Computed properties of Zr5Ni3 (P-4m2)

Zr5Ni3 was built from Ti5Pt3 (P-4m2; itself a constructed crystal) by replacing Ti by Zr, then replacing Pt by Ni.

How was it computed?
The geometry is from r2SCAN (VASP, 450 eV cutoff) under symmetry constraints. Single-point runs followed with the hybrid HSE06 (VASP). Values from PBEsol (VASP) and the machine-learned potential SevenNet-0 follow a separate relaxation.

Computing times, on virtual CPUs of a shared AMD EPYC server
Method | k-points | One run
r2SCAN (VASP) | 7×7×7 | not given
r2SCAN (GPAW) | 7×7×7 | 10 min on 8 CPUs
PBEsol (VASP) | 7×7×7 | not given
HSE06 (VASP) | 6×6×6 | not given
SevenNet-0 | n/a | under 1 s on 1 CPU
One run is the wall time to compute the 8-atom cell from scratch, at fixed geometry with those k-points, plus any analysis of its bands, orbitals and charges, which differs between methods. HSE06 (VASP) takes its exact exchange from every second k-point along each axis.

A machine-learned potential finds that this structure, once disturbed, distorts and gains at least 135 meV per atom. The properties listed below are for a state with no moment on Ni. HSE06 tends to make a metal's bands too wide and its moments too large, so a GGA is often nearer to measurement. The density of states is a broadened average over interpolated bands, and can be 20% or more from the value at the Fermi level itself.

Where are the atoms?
The crystal is tetragonal, P-4m2 (No. 115), with a = 5.277 Å, c = 5.110 Å. Its sites are Zr 1a (0, 0, 0), 4k (0.246, 1/2, 0.264); Ni 1d (0, 0, 1/2), 2g (1/2, 0, 0.223).

What does the calculation predict?
Method | Formation energy (eV/atom) | Volume per atom (Å³) | Density of states within 0.4 eV of E_F (states/eV per atom)
r2SCAN | −0.078 | 17.79 | 0.92
HSE06 | n/a | n/a | 0.61
PBEsol | −0.123 | 17.30 | 1.00
SevenNet-0 | −0.088 | 17.92 | n/a

It has no band gap in r2SCAN, and the states at the Fermi level are mainly Zr d and Ni d. It has none in HSE06 either.

What is known of its stability?
At 0 K, SevenNet-0 finds it unstable, with imaginary vibration at the zone centre (down to 89i cm⁻¹).